Relaxed point defects in MnPt6Zn5 (Cmmm)

Each is one defect in a periodic cell, named by the atoms that it adds and removes. Nearby atoms may have rearranged, and its site needn't be the most stable one. Unless it was free, the lattice is the bulk crystal's, which may come from another functional.

One Zn vacancy (Mn8Pt48Zn39), relaxed in r2SCAN:
95
Lattice="8.0774 0 -6.998 -16.1547 0 0 0 12.1185 0" pbc="T T T"
Mn 0 0 -6.985
Zn -2.026 2.012 -6.992
Zn 2.026 2.012 -6.992
Zn -8.077 4.036 -6.977
Mn -6.061 6.059 -6.98
Mn 6.061 6.059 -6.98
Zn -8.077 8.082 -6.977
Zn -2.026 10.107 -6.992
Zn 2.026 10.107 -6.992
Pt -8.077 2.004 -5.257
Pt -8.077 10.114 -5.257
Pt -10.069 0 -5.245
Pt -6.085 0 -5.245
Pt -2.028 0 -5.214
Pt 2.028 0 -5.214
Pt -4.048 2.026 -5.224
Pt 0 2.029 -5.228
Pt 4.048 2.026 -5.224
Pt -10.1 4.023 -5.22
Pt -6.054 4.023 -5.22
Pt -2.016 4.034 -5.243
Pt 2.016 4.034 -5.243
Pt -8.077 6.059 -5.211
Pt -4.032 6.059 -5.229
Pt 0 6.059 -5.244
Pt 4.032 6.059 -5.229
Pt -10.1 8.095 -5.22
Pt -6.054 8.095 -5.22
Pt -2.016 8.084 -5.243
Pt 2.016 8.084 -5.243
Pt -4.048 10.093 -5.224
Pt 0 10.09 -5.228
Pt 4.048 10.093 -5.224
Zn -12.079 0 -3.499
Zn -4.076 0 -3.499
Zn 0 0 -3.499
Zn -10.021 1.944 -3.499
Zn -6.134 1.944 -3.499
Zn -2.024 2.021 -3.499
Zn 2.024 2.021 -3.499
Zn -8.077 4.015 -3.499
Zn -4.036 4.043 -3.499
Zn 4.036 4.043 -3.499
Zn 0 4.055 -3.499
Zn -10.103 6.059 -3.499
Zn -6.052 6.059 -3.499
Zn -2.014 6.059 -3.499
Zn 2.014 6.059 -3.499
Zn -8.077 8.103 -3.499
Zn -4.036 8.076 -3.499
Zn 0 8.063 -3.499
Zn 4.036 8.076 -3.499
Zn -2.024 10.098 -3.499
Zn 2.024 10.098 -3.499
Zn -10.021 10.174 -3.499
Zn -6.134 10.174 -3.499
Pt -10.069 0 -1.753
Pt -6.085 0 -1.753
Pt -2.028 0 -1.784
Pt 2.028 0 -1.784
Pt -12.107 2.026 -1.774
Pt -4.048 2.026 -1.774
Pt 0 2.029 -1.77
Pt -10.1 4.023 -1.778
Pt -6.054 4.023 -1.778
Pt -2.016 4.034 -1.755
Pt 2.016 4.034 -1.755
Pt -12.123 6.059 -1.769
Pt -8.077 6.059 -1.787
Pt -4.032 6.059 -1.769
Pt 0 6.059 -1.754
Pt -10.1 8.095 -1.778
Pt -6.054 8.095 -1.778
Pt -2.016 8.084 -1.755
Pt 2.016 8.084 -1.755
Pt -12.107 10.093 -1.774
Pt -4.048 10.093 -1.774
Pt 0 10.09 -1.77
Pt -8.077 2.004 -1.742
Pt -8.077 10.114 -1.742
Mn -12.116 0 0
Mn -4.039 0 0
Mn 0 0 -0.013
Zn -14.129 2.012 -0.006
Zn -2.026 2.012 -0.006
Zn -12.116 4.041 0
Zn -8.077 4.036 -0.021
Zn -4.039 4.041 0
Mn -10.094 6.059 -0.018
Mn -6.061 6.059 -0.018
Zn -12.116 8.077 0
Zn -8.077 8.082 -0.021
Zn -4.039 8.077 0
Zn -14.129 10.107 -0.006
Zn -2.026 10.107 -0.006
